Relaxed structures from a DFT study of a free-standing (010) film of 8 cation layers cut from polar orthorhombic (Pca21) Hf0.5Zr0.5O2; polar axis c, Hf and Zr in alternate planes, bare

They can include metastable forms, forms that only their symmetry keeps from distorting, and reference structures, such as a clean host or a free molecule. Many lattices were held, and may come from another functional. Learned potentials proposed many of the starting structures, and made any amorphous part.

A film (8 Hf, 32 O and 8 Zr atoms), relaxed in r2SCAN+rVV10:
48
Lattice="5.0614 0 0 -0.0189 5.2481 0 0 0 33.3" pbc="T T F"
O 4.517 0.771 7.023
O 1.977 1.782 7.011
Zr 3.643 2.266 7.958
Hf 1.11 0.326 8.05
O 4.949 3.831 8.831
O 2.4 4.049 8.831
O 2.472 1.306 9.433
O 5.016 1.329 9.432
Hf 1.185 2.852 10.262
Zr 3.701 5.023 10.274
O 3.055 3.28 11.22
O 0.537 4.561 11.241
O 3.101 0.644 12.029
O 0.581 1.951 12.005
Hf 1.229 0.191 12.972
Zr 3.752 2.449 12.965
O 5.016 3.872 13.926
O 2.467 4.014 13.926
O 5.025 1.245 14.344
O 2.476 1.392 14.347
Hf 1.212 2.806 15.295
Zr 3.736 5.082 15.308
O 3.057 3.289 16.267
O 0.535 4.544 16.296
O 3.067 0.665 17.034
O 0.544 1.92 17.004
Hf 1.222 0.183 18.005
Zr 3.746 2.459 17.992
O 5.016 3.87 18.957
O 2.467 4.017 18.954
O 5.025 1.249 19.374
O 2.476 1.391 19.374
Hf 1.22 2.816 20.328
Zr 3.742 5.074 20.335
O 3.092 3.27 21.271
O 0.572 4.577 21.295
O 3.065 0.658 22.081
O 0.547 1.939 22.059
Hf 1.195 0.231 23.038
Zr 3.711 2.401 23.026
O 2.463 3.932 23.867
O 5.007 3.956 23.869
O 4.96 1.21 24.469
O 2.41 1.427 24.469
Hf 1.101 2.952 25.25
Zr 3.634 4.893 25.342
O 4.509 3.399 26.278
O 1.968 4.409 26.289

A film (8 Hf, 32 O and 8 Zr atoms), relaxed in r2SCAN+rVV10:
48
Lattice="5.0614 0 0 -0.0189 5.2481 0 0 0 33.3" pbc="T T F"
O 4.51 0.771 7.005
O 1.97 1.783 6.993
Zr 3.635 2.267 7.94
Hf 1.103 0.326 8.032
O 4.943 3.832 8.814
O 2.393 4.049 8.813
O 2.466 1.306 9.415
O 5.009 1.33 9.414
Hf 1.179 2.852 10.245
Zr 3.694 5.023 10.256
O 3.049 3.28 11.202
O 0.531 4.561 11.224
O 3.094 0.644 12.011
O 0.574 1.95 11.987
Zr 3.746 2.449 12.949
Hf 1.223 0.19 12.955
O 5.01 3.871 13.911
O 2.461 4.014 13.911
O 5.019 1.243 14.327
O 2.471 1.392 14.33
Hf 1.206 2.805 15.28
Zr 3.73 5.081 15.293
O 3.049 3.288 16.254
O 0.526 4.541 16.282
O 3.059 0.664 17.017
O 0.536 1.917 16.988
Hf 1.216 0.181 17.99
Zr 3.74 2.457 17.978
O 5.012 3.866 18.944
O 2.463 4.018 18.942
O 5.019 1.245 19.359
O 2.47 1.392 19.358
Hf 1.213 2.815 20.314
Zr 3.736 5.072 20.324
O 3.081 3.268 21.264
O 0.56 4.571 21.289
O 0.525 1.939 22.04
O 3.043 0.653 22.06
Hf 1.175 0.233 23.03
Zr 3.698 2.397 23.016
O 2.362 3.93 23.852
O 4.906 3.959 23.862
O 2.464 1.314 24.462
O 5.014 1.328 24.476
Hf 1.212 2.946 25.244
Zr 3.739 4.902 25.341
O 2.818 3.442 26.296
O 0.296 4.366 26.307
